Relaxed surfaces of SrRh2Ge2 (I4/mmm)

Miller indices refer to the conventional cell with roughly a = 4.2 Å, c = 10.8 Å. A slab's termination, or an adsorbate's site, needn't be the most stable one. Unless it was free, the lattice is the bulk crystal's, which may come from another functional.

A (001) slab (8 Ge, 8 Rh and 4 Sr atoms), relaxed in r2SCAN:
20
Lattice="5.9261 0 0 0 5.9261 0 0 0 26.264" pbc="T T F"
Sr 0 0 7.975
Ge 2.963 0 9.128
Ge 0 2.963 9.128
Rh 1.495 1.495 10.414
Rh 4.431 1.495 10.414
Rh 1.495 4.431 10.414
Rh 4.431 4.431 10.414
Ge 0 0 11.631
Ge 2.963 2.963 11.675
Sr 2.963 0 13.132
Sr 0 2.963 13.132
Ge 0 0 14.589
Ge 2.963 2.963 14.633
Rh 1.468 1.468 15.85
Rh 4.458 1.468 15.85
Rh 1.468 4.458 15.85
Rh 4.458 4.458 15.85
Ge 2.963 0 17.136
Ge 0 2.963 17.136
Sr 2.963 2.963 18.289

A (001) slab with CO added as an adsorbate (1 C, 16 Ge, 1 O, 16 Rh and 8 Sr atoms), relaxed in r2SCAN with the first 22 atoms held:
42
Lattice="5.9261 5.9261 0 -5.9261 5.9261 0 0 0 26.264" pbc="T T F"
Sr 0 0 6.725
Sr 0 5.926 6.725
Ge 0 2.963 7.878
Ge -2.963 5.926 7.878
Ge 2.963 5.926 7.878
Ge 0 8.889 7.878
Rh -1.495 1.495 9.164
Rh 1.495 1.495 9.164
Rh -4.431 4.431 9.164
Rh -1.495 4.431 9.164
Rh 1.495 4.431 9.164
Rh 4.431 4.431 9.164
Rh -1.495 7.421 9.164
Rh 1.495 7.421 9.164
Ge 0 0 10.381
Ge -2.963 2.963 10.425
Ge 2.963 2.963 10.425
Ge 0 5.926 10.381
Sr 0 2.963 11.882
Sr -2.963 5.926 11.882
Sr 2.963 5.926 11.882
Sr 0 8.889 11.882
Ge 0.001 0.006 13.351
Ge -2.957 2.963 13.376
Ge 2.957 2.963 13.378
Ge 0.001 5.919 13.352
Rh -1.472 1.475 14.61
Rh 1.471 1.474 14.612
Rh -4.438 4.466 14.592
Rh -1.473 4.451 14.61
Rh 1.471 4.451 14.612
Rh 4.439 4.468 14.591
Rh -1.487 7.385 14.591
Rh 1.488 7.386 14.593
Ge -0.006 8.889 15.788
Ge 0 2.963 15.881
Ge -2.963 5.929 15.892
Ge 2.964 5.924 15.892
Sr -2.82 8.89 17.164
Sr 2.845 8.89 17.156
C -0.242 8.902 18.117
O 0.782 8.907 18.741
